Relaxed structures: Im-3m W(100) on Pm-3m Sc3InN(100)

2 cells of W(100) on 1 of Sc3InN(100), with [011] along [010]; the film is strained by −0.3% and −0.3% in the plane and +0.3% along its normal. The learned potential PET-MAD placed the film on the substrate, for up to three pairs of terminations. DFT then relaxed up to 6 Å on each side of the interface, with the rest of the substrate held and the rest of the film rigid, and the same atoms of each slab alone.

The interface (In3N3Sc9W16), relaxed in r2SCAN+rVV10:
31
Lattice="4.453 0 0 0 4.453 0 0 0 38.4" pbc="T T F"
Sc 2.228 2.226 7.221
In 4.452 4.449 7.308
Sc 0.002 2.224 9.388
N 2.226 2.222 9.402
Sc 2.229 4.449 9.39
Sc 2.229 2.228 11.613
In 0 4.45 11.65
Sc 2.227 0 13.835
Sc 0 2.227 13.835
N 2.227 2.227 13.835
In 4.452 0.001 16.032
Sc 2.226 2.227 16.082
N 2.225 2.228 18.152
Sc 2.226 0.002 18.405
Sc 4.452 2.228 18.405
W 4.452 0.002 20.329
W 2.225 2.229 20.267
W 2.224 0.003 21.799
W 4.451 2.229 21.8
W 4.451 0.003 23.423
W 2.224 2.229 23.419
W 2.224 0.003 24.99
W 4.45 2.229 24.99
W 4.45 0.003 26.595
W 2.224 2.229 26.595
W 2.224 0.003 28.144
W 4.451 2.23 28.144
W 0 0.004 29.795
W 2.227 2.23 29.795
W 2.232 0.003 31.199
W 0.005 2.23 31.199

The strained slab of Im-3m W(100) alone (W16), relaxed in r2SCAN+rVV10:
16
Lattice="4.453 0 0 0 4.453 0 0 0 24" pbc="T T F"
W 2.221 2.513 6.547
W 4.448 4.179 6.547
W 2.221 0.043 8.054
W 4.448 2.195 8.054
W 2.221 2.247 9.656
W 4.448 4.445 9.656
W 2.221 0.008 11.22
W 4.448 2.231 11.22
W 4.448 0.006 12.824
W 2.221 2.233 12.824
W 2.222 0.007 14.372
W 4.448 2.233 14.372
W 4.451 0.007 16.024
W 2.224 2.234 16.024
W 2.229 0.007 17.428
W 0.003 2.233 17.428

The interface (In3N3Sc9W16), relaxed in r2SCAN+rVV10:
31
Lattice="4.453 0 0 0 4.453 0 0 0 38.4" pbc="T T F"
Sc 4.452 2.221 7.262
Sc 2.227 4.449 7.262
N 2.226 2.219 7.369
In 0.002 4.45 9.526
Sc 2.229 2.228 9.552
Sc 2.227 0 11.773
Sc 0 2.227 11.773
N 2.227 2.227 11.773
In 4.451 0.001 13.989
Sc 2.224 2.228 13.991
Sc 2.222 0.002 16.227
N 2.222 2.228 16.197
Sc 4.449 2.228 16.227
In 4.447 0.003 18.401
Sc 2.22 2.229 18.491
W 2.22 0.003 20.323
W 4.446 2.23 20.323
W 4.445 0.004 21.826
W 2.218 2.231 21.81
W 2.218 0.004 23.436
W 4.445 2.231 23.436
W 4.444 0.004 24.997
W 2.218 2.231 25.001
W 2.218 0.004 26.604
W 4.444 2.231 26.604
W 4.445 0.005 28.153
W 2.218 2.231 28.153
W 2.221 0.006 29.804
W 4.447 2.232 29.804
W 4.452 0.005 31.208
W 2.226 2.232 31.208
